Relaxed surfaces of Sc5In2Pb2 (Cmce)

Miller indices refer to the conventional cell with roughly a = 14.8 Å, b = 7.8 Å, c = 7.8 Å. A slab's termination, or an adsorbate's site, needn't be the most stable one. Unless it was free, the lattice is the bulk crystal's, which may come from another functional.

A (011) slab (16 In, 16 Pb and 40 Sc atoms), relaxed in r2SCAN with the first 30 atoms held:
72
Lattice="10.9057 0 0 0 14.8667 0 0 0 25.9244" pbc="T T F"
Sc 5.306 0 11.599
Sc 10.759 0 11.599
Pb 5.306 3.099 11.599
Pb 10.759 3.099 11.599
Sc 3.437 5.413 11.597
Sc 7.176 5.413 11.601
In 1.276 7.433 11.598
In 9.336 7.433 11.6
Sc 3.437 9.454 11.597
Sc 7.176 9.454 11.601
Pb 5.306 11.767 11.599
Pb 10.759 11.767 11.599
Sc 8.019 2.02 12.456
Sc 8.019 12.846 12.456
In 2.563 0 12.902
In 5.286 7.433 13.022
Sc 10.736 5.413 13.468
Sc 10.736 9.454 13.468
In 6.573 0 14.326
In 9.419 0 14.325
Sc 0.674 2.02 14.324
Sc 4.412 2.02 14.327
Pb 2.543 4.334 14.325
Pb 7.996 4.334 14.325
Sc 2.543 7.433 14.325
Sc 7.996 7.433 14.325
Pb 2.543 10.533 14.325
Pb 7.996 10.533 14.325
Sc 0.674 12.846 14.324
Sc 4.412 12.846 14.327
In 8.871 0 7.514
Pb 2.206 4.43 8.605
Pb 8.038 4.474 8.576
Pb 2.206 10.437 8.605
Pb 8.038 10.393 8.576
In 4.159 0 8.733
In 1.133 0 8.785
Sc 6.646 1.81 8.842
Sc 6.646 13.057 8.842
Sc 10.142 2.313 8.878
Sc 2.548 7.433 8.878
Sc 7.907 7.433 8.913
Sc 10.142 12.553 8.878
Sc 5.084 4.746 8.988
Sc 5.084 10.12 8.988
Sc 10.645 5.453 9.848
Sc 10.645 9.414 9.848
In 5.233 7.433 10.107
In 8.191 0 10.39
Sc 2.587 2.041 10.476
Sc 2.587 12.826 10.476
Sc 5.262 5.392 15.449
Sc 5.262 9.474 15.449
In 10.564 7.433 15.534
In 2.616 0 15.817
Sc 8.11 1.981 16.076
Sc 8.11 12.886 16.076
Sc 2.765 2.687 16.937
Sc 2.765 12.18 16.937
Sc 5.301 0 17.046
Sc 10.848 0 17.011
Sc 8.613 5.12 17.046
Sc 8.613 9.747 17.046
Sc 1.203 5.623 17.082
In 6.716 7.433 17.14
Sc 1.203 9.243 17.082
In 3.69 7.433 17.192
Pb 5.643 3.003 17.32
Pb 10.717 2.96 17.348
Pb 5.643 11.863 17.32
Pb 10.717 11.907 17.348
In 9.884 7.433 18.41

A (100) slab (8 In, 8 Pb and 20 Sc atoms), relaxed in r2SCAN:
36
Lattice="7.6595 0 0 0 7.7632 0 0 0 28.5322" pbc="T T F"
Pb 0 0 7.468
Pb 3.83 3.882 7.468
Sc 5.2 1.4 8.499
Sc 1.37 2.481 8.499
Sc 6.289 5.282 8.499
Sc 2.46 6.363 8.499
In 2.848 1 10.529
In 6.678 2.882 10.529
In 0.982 4.881 10.529
In 4.811 6.763 10.529
Sc 0 0 10.592
Sc 3.83 3.882 10.592
Sc 5.15 1.341 12.569
Sc 1.32 2.541 12.569
Sc 6.339 5.222 12.569
Sc 2.51 6.423 12.569
Pb 0 0 13.65
Pb 3.83 3.882 13.65
Pb 3.83 0 14.882
Pb 0 3.882 14.882
Sc 6.339 1.341 15.963
Sc 2.51 2.541 15.963
Sc 5.15 5.222 15.963
Sc 1.32 6.423 15.963
Sc 3.83 0 17.941
Sc 0 3.882 17.941
In 0.982 1 18.003
In 4.811 2.882 18.003
In 2.848 4.881 18.003
In 6.678 6.763 18.003
Sc 6.289 1.4 20.033
Sc 2.46 2.481 20.033
Sc 5.2 5.282 20.033
Sc 1.37 6.363 20.033
Pb 3.83 0 21.064
Pb 0 3.882 21.064

A (201) slab (8 In, 8 Pb and 20 Sc atoms), relaxed in r2SCAN:
36
Lattice="7.7632 0 0 -3.8816 10.6734 0 0 0 24.2929" pbc="T T F"
In 6.627 2.105 7.431
Pb 4.567 8.26 7.352
Sc -1.431 5.274 7.737
Sc 3.867 2.668 8.242
Sc 2.473 6.209 8.525
Pb -0.056 7.806 8.46
Sc 2.209 9.98 8.494
In 1.026 3.548 8.656
Sc 1.248 0.452 8.756
In 4.754 4.778 10.061
Pb 3.817 0.568 10.303
Sc -2.66 7.836 10.311
Sc 6.406 2.298 10.487
Sc -0.089 5.48 10.759
Sc 2.418 3.161 11.341
Sc 1.118 8.686 11.26
Pb 3.74 10.344 11.255
In 2.726 6.251 11.499
In -1.155 7.49 12.794
Pb -0.142 3.398 13.038
Sc 4.999 5.055 13.033
Sc -1.463 10.58 12.952
Sc 3.792 8.261 13.534
Sc 6.406 0.77 13.806
Pb 3.817 2.5 13.99
Sc 1.221 5.905 13.982
In 0.872 8.964 14.232
Sc 1.248 2.616 15.537
In -2.856 10.193 15.637
Sc 6.09 3.762 15.799
Pb 3.826 5.935 15.833
Sc -1.409 7.533 15.768
Sc 3.867 0.4 16.051
Sc 2.451 8.467 16.556
In 6.627 0.963 16.862
Pb 0.686 5.481 16.941

A (421) slab (20 In, 20 Pb and 50 Sc atoms), relaxed in r2SCAN with the first 28 atoms held:
90
Lattice="11.3573 0 0 -3.6793 15.3618 0 0 0 27.1463" pbc="T T F"
Sc 7.359 7.244 11.396
In 4.488 7.945 11.525
In 2.539 4.162 11.581
Sc 2.578 10.398 11.573
Pb -1.143 6.456 11.671
Sc -0.969 14.132 11.794
Pb 6.823 4.332 12.096
Sc 10.986 0.29 12.517
Pb 0.113 11.609 12.938
Sc 7.905 1.809 13.24
Pb 8.079 9.485 13.363
Sc 4.359 5.543 13.461
In 2.448 7.996 13.509
In 4.397 11.778 13.452
Sc -0.423 8.696 13.637
Sc 2.061 13.816 13.709
Sc 0.885 5.442 13.784
Sc 2.194 2.188 13.93
Sc 7.387 12.431 13.858
In -0.677 2.888 14.058
Sc 8.769 5.342 14.106
In 5.052 14.468 14.115
Pb 5.048 1.4 14.204
Sc 5.222 9.076 14.327
Pb -2.022 14.637 14.629
Sc 2.141 10.595 15.05
Pb 6.305 6.553 15.471
Sc -0.939 12.114 15.773
Pb 3.453 6.218 7.551
Sc -1.355 10.543 7.687
In 5.376 2.734 8.348
Pb -0.336 4.695 8.427
In 6.727 6.677 8.37
Sc 6.744 12.096 8.456
Sc 7.029 0.208 8.62
Sc 2.386 3.602 8.69
In -1.749 13.216 8.729
Sc 3.697 0.296 8.837
Sc 4.334 8.825 8.753
In 7.565 9.335 8.842
Sc -1.545 7.295 8.904
Pb 3.914 11.855 8.989
Pb 0.789 9.295 9.148
Sc 0.03 0.12 9.248
Sc 8.079 4.084 9.344
Sc 0.976 12.267 9.463
Sc 4.849 5.262 10.058
Pb 8.991 1.376 10.365
Sc 1.723 6.768 10.505
Sc -1.858 10.574 10.85
In 1.924 1.473 10.896
Pb 1.896 14.715 10.905
In 7.674 13.07 11.027
Sc 4.788 13.793 11.138
Sc -0.366 3.481 11.174
Sc 6.038 10.515 11.239
Sc 4.831 2.249 11.385
In -0.77 6.719 15.888
Sc 10.499 0.561 15.975
In 8.627 2.958 16.038
Pb 2.912 4.478 16.02
Sc 5.762 3.602 16.141
Sc 8.308 8.625 16.187
Sc 7.115 0.355 16.315
Sc 2.115 7.498 16.363
Sc 4.687 12.456 16.43
In 1.803 13.18 16.532
In -0.151 9.42 16.688
Pb 7.567 11.504 16.654
Sc 3.641 0.261 16.817
Sc -0.026 4.148 17.054
Pb 4.145 9.502 17.218
Sc 8.261 5.629 17.489
Pb 1.07 1.593 18.039
Sc -2.823 13.994 17.967
Sc 5.07 6.782 18.193
Sc 1.765 10.81 18.328
In 5.727 1.523 18.647
Pb 5.61 14.352 18.609
Sc 3.381 3.324 18.736
Sc -1.884 10.612 18.735
Sc 8.891 2.023 18.785
Sc -0.616 7.24 18.793
In -0.112 13.068 18.777
Pb 2.135 5.943 18.912
Sc 6.105 10.677 18.936
Sc 2.763 14.114 19.108
In 6.416 4.166 19.232
In 7.777 8.151 19.207
Pb 9.608 4.697 20.009

A (312) slab (16 In, 16 Pb and 40 Sc atoms), relaxed in r2SCAN with the first 32 atoms held:
72
Lattice="11.3573 0 0 -0.8853 13.7866 0 0 0 25.8373" pbc="T T F"
Sc 10.392 13.748 10.939
In 5.472 2.774 11.316
Pb 6.309 12.577 11.33
Sc 4.738 5.795 11.383
In 2.025 13.117 11.378
Sc 10.383 5.012 11.46
Sc 8.255 10.332 11.464
Sc 0.371 10.589 11.684
Sc 2.601 2.379 11.909
Sc 3.844 10.845 11.904
Sc 8.247 1.596 11.985
In 10.074 8.06 11.991
Pb 5.79 8.6 12.038
In 7.512 4.617 12.052
Sc 1.707 7.43 12.43
Pb 11.104 2.32 12.742
Sc 5.166 0.332 13.096
Pb 9.7 12.13 13.45
Sc 7.739 7.02 13.761
In 1.934 9.833 14.139
Pb 3.656 5.85 14.153
In 10.729 6.39 14.201
Sc 1.199 12.854 14.206
Sc 5.602 3.605 14.287
Sc 6.845 12.071 14.282
Sc 9.075 3.861 14.507
Sc 1.191 4.118 14.727
Sc 10.42 9.438 14.732
In 7.421 1.333 14.814
Sc 4.708 8.655 14.808
Pb 3.137 1.873 14.861
In 3.974 11.676 14.875
Sc 11.279 0.044 7.716
Pb 4.644 11.742 8.088
Pb 10.259 5.557 8.446
In 5.529 6.029 8.412
Sc 2.652 6.615 8.373
In 8.191 9.339 8.544
Sc 7.417 12.281 8.675
Sc 1.817 11.697 8.806
Pb 8.995 1.337 8.875
In 2.35 0.997 9.006
Sc 3.87 3.617 8.969
Sc 5.237 9.014 9.126
In 10.226 11.286 9.08
Sc 7.644 3.918 9.186
Sc 0.124 2.91 9.348
Sc -0.433 8.315 9.27
Sc 5.316 0.384 9.671
Pb 2.376 9.007 9.918
Sc 7.837 6.999 10.198
Pb 1.833 5.02 10.623
Sc 10.42 0.833 15.334
Pb 7.63 9.437 15.525
Sc 1.649 7.436 15.96
Pb 7.014 5.453 16.258
Sc 4.929 0.198 16.576
Sc 9.402 11.769 16.726
Sc 9.798 6.235 16.907
Sc 1.94 10.591 16.986
In 10.485 3.252 17.062
Sc 4.142 5.521 17.074
In 7.056 13.507 17.132
Sc 5.641 10.877 17.23
Pb 0.576 13.112 17.2
Sc 7.547 2.761 17.342
Sc 1.832 2.133 17.515
In 1.155 5.145 17.658
Sc 6.782 7.82 17.841
In 3.927 8.48 17.771
Pb 4.639 2.733 17.926
Pb 9.782 9.078 17.876

A (311) slab (24 In, 24 Pb and 60 Sc atoms), relaxed in r2SCAN with the first 40 atoms held:
108
Lattice="10.9057 0 0 -5.2328 22.1037 0 0 0 25.9016" pbc="T T F"
Sc 0 9.999 11.117
Sc 5.453 9.999 11.117
Sc -2.616 21.051 11.117
Sc 2.836 21.051 11.117
Sc 0.82 6.624 11.454
Sc 4.559 6.621 11.457
Sc -1.796 17.676 11.454
Sc 1.943 17.673 11.457
Sc 5.356 0.94 12.036
In 2.71 9.035 11.994
Sc 2.74 11.992 12.036
In 0.093 20.087 11.994
Pb -0.073 3.88 12.491
Pb 5.38 3.88 12.491
Pb -2.69 14.932 12.491
Pb 2.763 14.932 12.491
Sc 8.119 5.24 12.713
Sc 5.503 16.291 12.713
In -1.34 7.982 12.95
In 6.72 7.981 12.951
In -3.956 19.034 12.95
In 4.103 19.033 12.951
Sc 8.166 10.724 13.189
Sc 5.55 21.776 13.189
Pb 2.616 1.032 13.411
Pb 8.069 1.032 13.411
Pb 0 12.084 13.411
Pb 5.453 12.084 13.411
Sc 2.64 3.971 13.866
In 2.67 6.929 13.908
Sc 0.023 15.023 13.866
In 0.054 17.981 13.908
Sc 0.82 9.342 14.445
Sc 4.559 9.339 14.447
Sc -1.796 20.394 14.445
Sc 1.943 20.391 14.447
Sc -0.073 5.964 14.784
Sc 5.38 5.964 14.784
Sc -2.69 17.016 14.784
Sc 2.763 17.016 14.784
Sc 8.069 2.933 7.731
Sc 2.479 2.983 7.7
Sc 6.49 10.461 7.987
Sc -3.544 21.493 8.048
Sc 3.738 21.538 8.041
In -0.154 1.899 8.09
Sc -1.015 10.458 8.051
In -2.815 12.993 8.136
Pb -0.182 7.77 8.749
Pb 5.392 7.92 8.728
Pb -2.702 18.8 8.727
Pb 2.821 18.881 8.714
In 3.912 0.839 9.116
Sc 2.605 8.792 9.099
Sc 0.065 19.977 9.124
In 6.713 0.815 9.198
Sc -0.272 4.733 9.167
In 1.318 11.789 9.165
In 4.111 11.78 9.151
Sc -3.084 15.805 9.346
Pb 7.683 5.108 9.527
Pb 2.724 5.205 9.484
Sc 2.507 14.501 9.607
Sc 5.212 3.498 9.662
Pb 4.894 16.113 9.669
Pb 0.013 16.13 9.792
Sc 8.107 8 10.182
Sc 5.552 19.011 10.162
In 8.163 10.996 10.333
In 5.557 22.026 10.295
Sc -0.831 13.339 10.632
Sc 6.161 13.331 10.743
Sc 1.817 2.273 10.758
Sc 8.838 2.252 10.796
Sc 6.179 2.639 15.143
Sc 10.064 2.66 15.106
Sc 7.508 13.685 15.158
Sc 3.594 13.676 15.27
In 8.112 4.99 15.607
In 5.506 16.019 15.569
Sc 8.117 8.004 15.74
Sc 5.562 19.016 15.719
Pb 2.751 10.886 16.11
Sc 2.783 1.414 16.239
Pb -2.131 10.903 16.233
Sc 0.256 12.515 16.295
Pb 0.039 21.811 16.418
Pb -4.92 21.908 16.374
Sc 5.847 11.211 16.556
Sc 8.268 0.179 16.735
In 1.283 4.097 16.703
In 1.445 15.226 16.737
In 4.084 4.072 16.786
Sc 2.698 7.038 16.777
In -1.348 15.235 16.75
Sc 0.159 18.223 16.803
Pb -0.058 8.135 17.188
Pb 5.465 8.215 17.175
Pb -2.629 19.095 17.173
Pb 2.945 19.245 17.152
In 8.15 3.013 17.811
In 5.578 14.022 17.766
Sc -0.975 5.478 17.861
Sc 6.308 5.523 17.853
Sc -3.727 16.554 17.914
Sc 3.778 16.557 17.851
Sc 5.517 1.929 18.202
Sc -0.073 1.979 18.17

A (111) slab (12 In, 12 Pb and 30 Sc atoms), relaxed in r2SCAN:
54
Lattice="8.3858 0 0 -3.5934 10.2967 0 0 0 30.2581" pbc="T T F"
Pb 0.994 2.789 8.231
Sc 4.283 9.793 8.168
In 2.724 7.099 8.382
In 4.035 1.445 8.469
Pb -1.488 8.402 8.746
Sc 0.062 5.772 8.919
Sc 6.641 2.593 8.958
Sc 3.135 4.136 9.807
Sc 1.261 9.279 9.904
Sc 1.813 0.687 10.294
Pb 5.896 5.01 10.567
Sc 4.5 7.766 10.729
Pb 7.336 0.374 10.986
In 1.825 6.466 11.226
Sc 5.183 2.162 11.726
Sc 0.023 3.829 11.793
Sc -0.924 7.415 11.877
In 2.473 2.583 12.564
In -0.112 10.145 12.608
Sc 3.753 5.137 13.205
Sc 2.35 8.804 13.425
Sc 0.57 0.456 13.565
Pb 5.122 7.729 13.841
In 0.817 6.18 13.951
Pb 6.819 2.605 14.119
Sc 4.152 1.6 14.993
Sc 1.199 3.5 15.129
Sc -0.598 8.649 15.129
Sc -1.754 5.401 15.265
Pb 3.965 4.395 16.139
In 1.581 0.821 16.307
Pb 2.069 9.568 16.417
Sc 1.828 6.545 16.693
Sc 4.84 8.493 16.833
Sc 7.031 1.864 17.053
In -0.076 4.418 17.694
In -1.083 7.152 17.65
Sc -0.271 9.882 18.381
Sc 2.375 3.172 18.465
Sc 5.601 4.839 18.533
In 0.573 0.535 19.032
Pb 3.448 6.626 19.272
Sc 2.69 9.532 19.529
Pb 4.887 1.991 19.691
Sc 0.585 6.314 19.964
Sc -2.456 8.018 20.354
Sc -0.737 2.864 20.451
Sc 2.336 1.229 21.339
Sc 4.142 4.408 21.3
Pb 0.293 8.896 21.512
In -1.637 5.556 21.79
In 4.466 10.198 21.876
Pb 1.404 4.212 22.027
Sc 2.907 7.504 22.09

A (111) slab (16 In, 16 Pb and 40 Sc atoms), relaxed in r2SCAN:
72
Lattice="8.3858 0 0 -3.5934 10.2967 0 0 0 35.3771" pbc="T T F"
Pb 0.966 2.769 8.246
Sc 4.271 9.793 8.186
In 2.705 7.084 8.387
In 4.001 1.43 8.461
Pb -1.494 8.411 8.749
Sc 0.037 5.757 8.912
Sc 6.611 2.566 8.962
Sc 3.117 4.109 9.808
Sc 1.249 9.282 9.916
Sc 1.793 0.683 10.321
Pb 5.881 4.992 10.561
Sc 4.5 7.75 10.724
Pb 7.323 0.368 11.016
In 1.815 6.435 11.21
Sc 5.155 2.155 11.728
Sc 0.012 3.801 11.778
Sc -0.929 7.408 11.868
In 2.453 2.566 12.612
In -0.14 10.14 12.627
Sc 3.758 5.116 13.211
Sc 2.338 8.738 13.303
Sc 0.525 0.429 13.642
In 0.804 6.14 13.92
Pb 5.129 7.702 13.85
Pb 6.801 2.653 14.121
Sc 4.173 1.633 15.053
Sc -0.55 8.622 15.132
Sc 1.191 3.505 15.166
Sc -1.761 5.416 15.291
Pb 3.931 4.483 16.193
Pb 2.159 9.576 16.2
In 1.66 0.784 16.346
Sc 1.787 6.585 16.678
Sc 4.822 8.505 16.899
Sc 7.176 1.766 17.001
In -0.133 4.443 17.703
In -1.062 7.156 17.674
Sc 0.014 9.834 18.376
Sc 2.368 3.095 18.479
Sc 5.404 5.014 18.699
In 0.738 0.519 19.031
Pb 5.031 2.023 19.177
Pb 3.259 7.116 19.184
Sc 0.565 6.183 20.086
Sc -0.645 2.977 20.246
Sc -2.387 8.095 20.211
Sc 3.017 9.967 20.325
Pb 0.389 8.947 21.256
Pb 2.061 3.898 21.527
In 6.386 5.459 21.457
Sc 1.873 0.874 21.735
Sc 4.852 2.862 22.074
Sc 3.432 6.484 22.166
In 7.33 1.459 22.75
In 4.737 9.033 22.765
Sc -0.266 4.192 23.509
Sc -1.207 7.798 23.6
Sc 2.035 9.444 23.649
In 5.375 5.164 24.167
Pb 3.461 0.935 24.362
Sc 2.69 3.849 24.653
Pb 1.309 6.608 24.816
Sc 0.605 0.62 25.056
Sc 5.942 2.317 25.461
Sc 4.073 7.49 25.569
Sc 0.579 9.034 26.416
Sc -1.232 5.843 26.465
Pb 0.299 3.189 26.628
In 3.189 10.17 26.916
In 4.485 4.516 26.99
Pb -2.162 8.831 27.131
Sc 2.92 1.807 27.191

A (011) slab (16 In, 16 Pb and 40 Sc atoms), relaxed in r2SCAN with the first 30 atoms held:
72
Lattice="10.9057 0 0 0 14.8667 0 0 0 25.685" pbc="T T F"
In 1.193 0 11.48
In 4.039 0 11.479
Sc 6.2 2.02 11.478
Sc 9.939 2.02 11.481
Pb 2.616 4.334 11.479
Pb 8.069 4.334 11.479
Sc 2.616 7.433 11.479
Sc 8.069 7.433 11.479
Pb 2.616 10.533 11.479
Pb 8.069 10.533 11.479
Sc 6.2 12.846 11.478
Sc 9.939 12.846 11.481
Sc 10.782 5.413 12.336
Sc 10.782 9.454 12.336
In 5.326 7.433 12.783
In 8.049 0 12.902
Sc 2.593 2.02 13.349
Sc 2.593 12.846 13.349
Sc 5.306 0 14.206
Sc 10.759 0 14.206
Pb 5.306 3.099 14.206
Pb 10.759 3.099 14.206
Sc 3.437 5.413 14.204
Sc 7.176 5.413 14.207
In 1.276 7.433 14.205
In 9.336 7.433 14.206
Sc 3.437 9.454 14.204
Sc 7.176 9.454 14.207
Pb 5.306 11.767 14.206
Pb 10.759 11.767 14.206
In 2.589 0 7.442
Pb 5.016 2.991 8.39
Pb 5.016 11.876 8.39
Pb 10.827 3.081 8.464
Pb 10.827 11.785 8.464
In 6.862 7.433 8.633
Sc 5.36 0 8.742
In 4.013 7.433 8.713
Sc 10.731 0 8.77
Sc 7.873 2.624 8.836
Sc 7.873 12.243 8.836
Sc 1.964 5.32 8.87
Sc 9.173 5.596 8.898
Sc 9.173 9.271 8.898
Sc 1.964 9.546 8.87
Sc 2.517 2.009 9.689
Sc 2.517 12.858 9.689
In 8.042 0 10.009
In 0.086 7.433 10.051
Sc 5.34 5.329 10.377
Sc 5.34 9.537 10.377
Sc 8.036 2.104 15.308
Sc 8.036 12.763 15.308
In 2.384 0 15.634
In 5.333 7.433 15.676
Sc 10.859 5.425 15.996
Sc 10.859 9.442 15.996
Sc 4.202 1.837 16.787
Sc 0.505 2.113 16.815
Sc 5.502 4.809 16.849
Sc 5.502 10.057 16.849
Sc 0.505 12.754 16.815
Sc 4.202 13.029 16.787
Sc 2.644 7.433 16.915
Sc 8.016 7.433 16.943
In 9.362 0 16.972
In 6.514 0 17.052
Pb 2.548 4.352 17.221
Pb 2.548 10.515 17.221
Pb 8.36 4.442 17.295
Pb 8.36 10.424 17.295
In 10.786 7.433 18.243

A (113) slab (20 In, 20 Pb and 50 Sc atoms), relaxed in r2SCAN with the first 28 atoms held:
90
Lattice="8.3858 0 0 -2.3945 22.0195 0 0 0 26.0159" pbc="T T F"
Pb 0.951 0.574 11.113
Pb 3.946 11.584 11.113
In -1.067 14.655 11.187
Sc 5.968 4.894 11.314
Sc 4.171 8.538 11.385
Sc 3.019 18.392 12.237
Sc 3.617 0.016 12.308
In -0.129 12.275 12.435
Pb 0.248 4.336 12.509
Pb 3.244 15.346 12.509
Sc -1.785 20.146 12.888
Sc 7.199 1.77 12.959
Sc 2.996 5.681 13.008
In 1.668 8.412 12.956
Sc 5.991 16.691 13.008
In 4.323 2.95 13.06
Sc 7.178 9.592 13.057
Sc 5.382 13.236 13.128
Pb 5.743 7.026 13.507
Pb 0.353 18.036 13.507
In 3.725 21.106 13.581
Sc 2.375 11.346 13.708
Sc 0.578 14.99 13.778
Sc 1.82 2.824 14.631
Sc 0.023 6.468 14.702
In 4.664 18.727 14.829
Pb 5.041 10.788 14.903
Pb -0.349 21.797 14.903
Pb 2.121 2.312 7.546
Sc 0.146 9.263 7.731
In 4.355 21.74 7.706
Sc 1.657 5.142 7.819
In 0.92 12.052 8.078
In -1.825 17.513 8.103
Sc 4.727 3.619 8.214
Sc -0.559 14.801 8.241
Pb 4.203 13.34 8.332
Sc 3.787 18.768 8.338
Pb 7.261 5.139 8.388
Sc 5.291 7.174 8.398
Sc 3.627 10.502 8.396
Pb 2.139 16.127 8.384
Sc 3.981 0.363 8.679
In 2.462 7.955 8.65
Sc -1.435 20.512 8.931
Sc 7.908 2.211 9.092
Sc 6.768 12.04 9.812
Pb 6.767 9.053 9.994
Sc 4.813 15.75 9.956
Pb 1.415 19.825 10.002
In 3.421 5.717 10.094
Sc 1.751 13.787 10.478
In 5.358 1.977 10.593
Sc 1.2 10.235 10.599
Sc 0.098 17.229 10.586
Sc 4.216 21.245 10.628
Sc 2.462 3.041 10.729
Sc 0.453 6.779 10.674
In 5.585 18.54 10.689
Sc 5.538 4.583 15.342
Sc 3.53 8.321 15.287
In 6.398 14.842 15.327
Sc 4.791 1.127 15.417
In 0.634 9.385 15.423
Sc -0.619 12.137 15.388
Sc 3.499 16.152 15.43
Sc 1.846 19.594 15.538
In 2.571 5.646 15.922
Pb 7.61 2.309 16.022
Pb 2.182 13.557 16.014
Sc -1.216 17.631 16.06
Sc 5.214 21.342 16.204
Sc 6.469 9.151 16.924
Sc 5.032 12.87 17.085
Sc 2.011 10.999 17.336
In 3.529 3.407 17.366
Sc 2.364 0.86 17.62
Sc 0.701 4.188 17.618
Pb 7.116 6.223 17.628
Pb 1.458 17.255 17.632
Sc -0.19 14.614 17.678
Pb -0.606 20.041 17.684
Sc 1.264 7.744 17.802
Sc 4.156 18.58 17.775
In 5.422 15.868 17.913
In 2.677 21.33 17.938
Sc 4.334 6.221 18.197
Sc 5.846 2.099 18.285
In -0.758 11.641 18.31
Pb 3.87 9.05 18.47

A (131) slab (20 In, 20 Pb and 50 Sc atoms), relaxed in r2SCAN with the first 30 atoms held:
90
Lattice="11.3573 0 0 4.5646 16.0888 0 0 0 27.9925" pbc="T T F"
Sc 4.87 1.111 11.697
Pb 13.008 7.183 12.082
Pb 15.29 15.227 12.082
In 9.151 4.748 12.155
Sc 9.791 11.541 12.288
Sc 6.79 14.216 12.354
Sc 6.76 9.839 13.219
Sc 3.76 12.513 13.286
In 11.192 3.218 13.419
Pb 7.335 0.783 13.492
Pb 9.617 8.827 13.492
In 3.051 0.482 13.943
Sc 4.115 6.855 13.877
Sc 12.472 9.529 13.943
Sc 2.705 3.548 14.049
Sc 7.589 6.539 13.996
In 12.127 12.596 14.05
Sc 9.871 14.583 13.996
Sc 11.062 6.223 14.116
Pb 5.56 4.25 14.501
Pb 7.842 12.295 14.501
In 3.986 9.86 14.574
Sc 11.418 0.565 14.707
Sc 8.417 3.239 14.773
Sc 12.952 14.951 15.638
Sc 5.387 1.536 15.705
In 6.026 8.33 15.838
Pb 2.169 5.895 15.911
Pb 4.452 13.939 15.911
Sc 10.307 11.967 16.296
Sc 8.926 1.023 7.977
Pb 13.131 14.277 8.271
In 2.735 9.145 8.658
Sc 10.435 15.591 8.679
Pb 12.049 6.777 9.006
In 11.25 2.216 9.089
In 6.67 6.233 9.051
Sc 8.958 4.22 9.24
Sc 11.099 12.267 9.207
Sc 7.737 12.816 9.233
Sc 5.976 9.195 9.278
Sc 14.494 11.924 9.336
Sc 4.638 15.265 9.303
Pb 8.943 10.124 9.359
In 7.558 15.824 9.536
Pb 6.803 2.138 9.562
Sc 3.693 6.475 9.952
Sc 11.569 9.292 10.491
Sc 8.933 7.368 10.73
Sc 11.944 4.552 10.894
Pb 5.638 11.756 10.922
Pb 3.429 3.658 10.954
In 9.586 14.176 11.041
Sc 9.335 1.762 11.479
Sc 6.269 4.362 11.54
Sc 12.455 14.592 11.517
Sc 1.445 1.399 11.552
Sc 3.654 9.456 11.626
In 12.795 11.548 11.59
In 5.966 7.458 11.653
In 9.212 5.62 16.34
In 2.383 1.529 16.402
Sc 11.523 3.622 16.367
Sc 13.733 11.679 16.441
Sc 8.909 8.716 16.452
Sc 5.843 11.316 16.513
Sc 7.287 14.574 16.476
Pb 11.749 9.42 17.039
In 10.157 14.991 16.951
Pb 9.54 1.321 17.071
Sc 3.233 8.526 17.099
Sc 6.244 5.71 17.263
Sc 3.609 3.786 17.501
Sc 11.484 6.603 18.041
Pb 8.374 10.94 18.43
In 12.184 13.342 18.456
Pb 6.235 2.954 18.633
Sc 0.683 1.153 18.656
Sc 9.201 3.883 18.714
Sc 15.104 13.902 18.69
Sc 7.44 0.262 18.76
Sc 4.078 0.81 18.785
Sc 6.22 8.858 18.753
In 8.507 6.845 18.941
In 3.928 10.862 18.904
Pb 3.129 6.301 18.986
In 12.443 3.932 19.334
Sc 9.307 13.575 19.313
Pb 6.611 14.89 19.722
Sc 6.251 12.054 20.015

A (311) slab (12 In, 12 Pb and 30 Sc atoms), relaxed in r2SCAN with the first 22 atoms held:
54
Lattice="10.9057 0 0 -2.6164 11.0518 0 0 0 25.5644" pbc="T T F"
Sc 1.796 2.322 10.78
Sc 8.963 2.325 10.778
Sc 0 9.999 11.117
Sc 5.453 9.999 11.117
Sc 0.82 6.624 11.454
Sc 4.559 6.621 11.457
Sc 5.356 0.94 12.036
In 2.71 9.035 11.994
Pb -0.073 3.88 12.491
Pb 5.38 3.88 12.491
Sc 8.119 5.24 12.713
In -1.34 7.982 12.95
In 6.72 7.981 12.951
Sc 8.166 10.724 13.189
Pb 2.616 1.032 13.411
Pb 8.069 1.032 13.411
Sc 2.64 3.971 13.866
In 2.67 6.929 13.908
Sc 0.82 9.342 14.445
Sc 4.559 9.339 14.447
Sc -0.073 5.964 14.784
Sc 5.38 5.964 14.784
Sc 2.509 2.996 7.698
Sc 8.087 2.95 7.725
Sc 6.35 10.549 8.039
In -0.13 1.924 8.063
Sc -0.909 10.478 8.056
Pb -0.078 7.808 8.749
Pb 5.431 7.91 8.735
Sc -0.232 4.777 9.086
Sc 2.688 9.026 9.115
In 3.919 0.888 9.159
In 6.731 0.882 9.233
Pb 7.748 5.111 9.538
Pb 2.739 5.232 9.479
Sc 5.247 3.556 9.663
Sc 8.145 7.993 10.158
In 8.183 11.005 10.296
Sc 10.103 2.641 15.142
Sc 6.227 2.669 15.263
In 8.123 5.012 15.582
Sc 8.134 8.002 15.717
Pb 2.779 10.92 16.093
Pb -2.091 10.911 16.213
Sc 2.899 1.488 16.31
Sc 8.481 0.171 16.545
In 4.052 4.191 16.745
In 1.242 4.19 16.755
Sc 2.739 7.15 16.786
Pb -0.034 8.192 17.17
Pb 5.524 8.239 17.181
In 8.314 3.029 17.77
Sc 6.375 5.532 17.859
Sc -1.09 5.627 17.911
